Relaxed structures from a DFT study of gaseous SbH2Ph; name: dihydrido(phenyl)antimony

They can include metastable forms and fragments. An ion may have rearranged or come apart. Learned potentials proposed many of the starting structures.

The neutral form of SbH2Ph (6 C, 7 H and 1 Sb atoms, singlet), relaxed in ωB97X-D3(BJ):
14
pbc="F F F"
Sb 1.06 2.086 1.781
H 2.579 1.328 1.929
H 0.486 1.316 3.189
C -0.358 1.086 -0.736
C -0.898 0.175 -1.65
C -0.827 -1.194 -1.392
C -0.216 -1.651 -0.22
C 0.322 -0.74 0.689
C 0.258 0.639 0.439
H -0.42 2.158 -0.949
H -1.376 0.537 -2.565
H -1.249 -1.909 -2.104
H -0.16 -2.724 -0.015
H 0.798 -1.108 1.603

The cation of SbH2Ph (6 C, 7 H and 1 Sb atoms, charge +1, doublet), relaxed in ωB97X-D3(BJ):
14
pbc="F F F"
Sb 0.857 1.689 2.069
H 1.793 2.893 1.368
H 1.882 0.793 3.051
C -0.167 1.027 -0.676
C -0.61 0.186 -1.691
C -0.783 -1.182 -1.439
C -0.512 -1.723 -0.175
C -0.069 -0.898 0.852
C 0.137 0.471 0.583
H -0.04 2.096 -0.871
H -0.827 0.594 -2.681
H -1.144 -1.835 -2.238
H -0.652 -2.791 0.007
H 0.134 -1.319 1.841

The anion of SbH2Ph (6 C, 7 H and 1 Sb atoms, charge -1, doublet), relaxed in ωB97X-D3(BJ):
14
pbc="F F F"
Sb 1.229 2.064 1.848
H 1.988 0.653 2.498
H 0.844 2.428 3.607
C -0.385 1.044 -0.745
C -1.001 0.178 -1.653
C -0.889 -1.209 -1.488
C -0.154 -1.705 -0.405
C 0.463 -0.824 0.491
C 0.37 0.57 0.342
H -0.493 2.13 -0.883
H -1.575 0.582 -2.496
H -1.376 -1.894 -2.191
H -0.06 -2.789 -0.261
H 1.039 -1.228 1.334

The neutral form of SbHPh (6 C, 6 H and 1 Sb atoms, doublet), relaxed in ωB97X-D3(BJ):
13
pbc="F F F"
Sb 1.146 1.281 -2.661
H 1.842 -0.199 -3.149
C -0.361 1.317 -0.017
C -0.901 0.835 1.176
C -0.724 -0.505 1.53
C -0.007 -1.358 0.687
C 0.531 -0.875 -0.507
C 0.362 0.47 -0.875
H -0.506 2.371 -0.282
H -1.461 1.507 1.832
H -1.145 -0.885 2.465
H 0.133 -2.408 0.961
H 1.091 -1.552 -1.159

The cation of SbHPh (6 C, 6 H and 1 Sb atoms, charge +1, singlet), relaxed in ωB97X-D3(BJ):
13
pbc="F F F"
Sb 1.437 0.888 -2.583
H 0.983 2.517 -2.392
C -0.215 1.147 -0.039
C -0.828 0.651 1.1
C -0.733 -0.716 1.403
C -0.027 -1.6 0.575
C 0.59 -1.117 -0.569
C 0.505 0.266 -0.893
H -0.285 2.211 -0.279
H -1.384 1.32 1.761
H -1.219 -1.1 2.305
H 0.034 -2.661 0.829
H 1.142 -1.806 -1.218

The anion of SbHPh (6 C, 6 H and 1 Sb atoms, charge -1, singlet), relaxed in ωB97X-D3(BJ):
13
pbc="F F F"
Sb 1.173 1.303 -2.7
H 1.861 -0.204 -3.169
C -0.363 1.307 -0.013
C -0.908 0.825 1.179
C -0.737 -0.515 1.548
C -0.01 -1.353 0.694
C 0.53 -0.863 -0.497
C 0.373 0.483 -0.892
H -0.514 2.362 -0.274
H -1.473 1.503 1.83
H -1.162 -0.898 2.481
H 0.137 -2.407 0.96
H 1.094 -1.541 -1.147
